Relaxed structures: BaAuIn2Si

One point defect at a time was put into BaAuIn2Si: Si vacancy; Ba vacancy; Si-on-Au antisite. The perfect cell has 25 atoms. Its lattice was held, and the atoms relaxed.

A neutral Si vacancy in BaAuIn2Si (I4mm), 25-atom cell, relaxed in r2SCAN:
{"group": "I4", "cell": {"a": 10.422, "c": 11.619}, "sites": [["Au", "2a", 0, 0, 0.2505], ["Au", "8c", 0.0971, 0.6991, 0.7101], ["Ba", "2a", 0, 0, 0.5973], ["Ba", "8c", 0.098, 0.7029, 0.1036], ["In", "4b", 0, 0.5, 0.3537], ["In", "8c", 0.0962, 0.194, 0.8564], ["In", "8c", 0.1074, 0.2091, 0.356], ["Si", "8c", 0.1011, 0.6985, 0.4983]]}

A neutral Si vacancy in BaAuIn2Si (I4mm), 25-atom cell, relaxed in PBEsol:
{"group": "I4", "cell": {"a": 10.321, "c": 11.463}, "sites": [["Au", "2a", 0, 0, 0.24], ["Au", "8c", 0.0976, 0.6997, 0.7116], ["Ba", "2a", 0, 0, 0.5972], ["Ba", "8c", 0.0981, 0.7018, 0.1025], ["In", "4b", 0, 0.5, 0.3546], ["In", "8c", 0.0964, 0.1937, 0.8578], ["In", "8c", 0.1054, 0.2068, 0.3556], ["Si", "8c", 0.1016, 0.699, 0.4991]]}

A neutral Ba vacancy in BaAuIn2Si (I4mm), 25-atom cell, relaxed in r2SCAN:
{"group": "I4", "cell": {"a": 10.422, "c": 11.619}, "sites": [["Au", "2a", 0, 0, 0.6124], ["Au", "8c", 0.1034, 0.696, 0.1153], ["Ba", "8c", 0.101, 0.7004, 0.502], ["In", "4b", 0, 0.5, 0.2578], ["In", "8c", 0.0985, 0.1983, 0.2485], ["In", "8c", 0.099, 0.1945, 0.7634], ["Si", "2a", 0, 0, 0.3989], ["Si", "8c", 0.0987, 0.7005, 0.9033]]}

A neutral Ba vacancy in BaAuIn2Si (I4mm), 25-atom cell, relaxed in PBEsol:
{"group": "I4", "cell": {"a": 10.321, "c": 11.463}, "sites": [["Au", "2a", 0, 0, 0.6126], ["Au", "8c", 0.1036, 0.6959, 0.1159], ["Ba", "8c", 0.1009, 0.7005, 0.5003], ["In", "4b", 0, 0.5, 0.258], ["In", "8c", 0.0987, 0.1989, 0.2493], ["In", "8c", 0.0989, 0.1948, 0.7629], ["Si", "2a", 0, 0, 0.3993], ["Si", "8c", 0.099, 0.7003, 0.9038]]}

A neutral Si-on-Au antisite in BaAuIn2Si (I4mm), 25-atom cell, relaxed in r2SCAN:
{"group": "I4", "cell": {"a": 10.422, "c": 11.619}, "sites": [["Au", "8c", 0.1, 0.7014, 0.3144], ["Ba", "2a", 0, 0, 0.2035], ["Ba", "8c", 0.0974, 0.7002, 0.7023], ["In", "4b", 0, 0.5, 0.4535], ["In", "8c", 0.0987, 0.2003, 0.4549], ["In", "8c", 0.103, 0.2035, 0.9557], ["Si", "2a", 0, 0, 0.6101], ["Si", "2a", 0, 0, 0.8209], ["Si", "8c", 0.0996, 0.7011, 0.1014]]}

A neutral Si-on-Au antisite in BaAuIn2Si (I4mm), 25-atom cell, relaxed in PBEsol:
{"group": "I4", "cell": {"a": 10.321, "c": 11.463}, "sites": [["Au", "8c", 0.0999, 0.7012, 0.3149], ["Ba", "2a", 0, 0, 0.2029], ["Ba", "8c", 0.0972, 0.7008, 0.7012], ["In", "4b", 0, 0.5, 0.4541], ["In", "8c", 0.099, 0.2003, 0.4553], ["In", "8c", 0.1021, 0.2025, 0.9559], ["Si", "2a", 0, 0, 0.608], ["Si", "2a", 0, 0, 0.8196], ["Si", "8c", 0.0998, 0.7007, 0.1021]]}
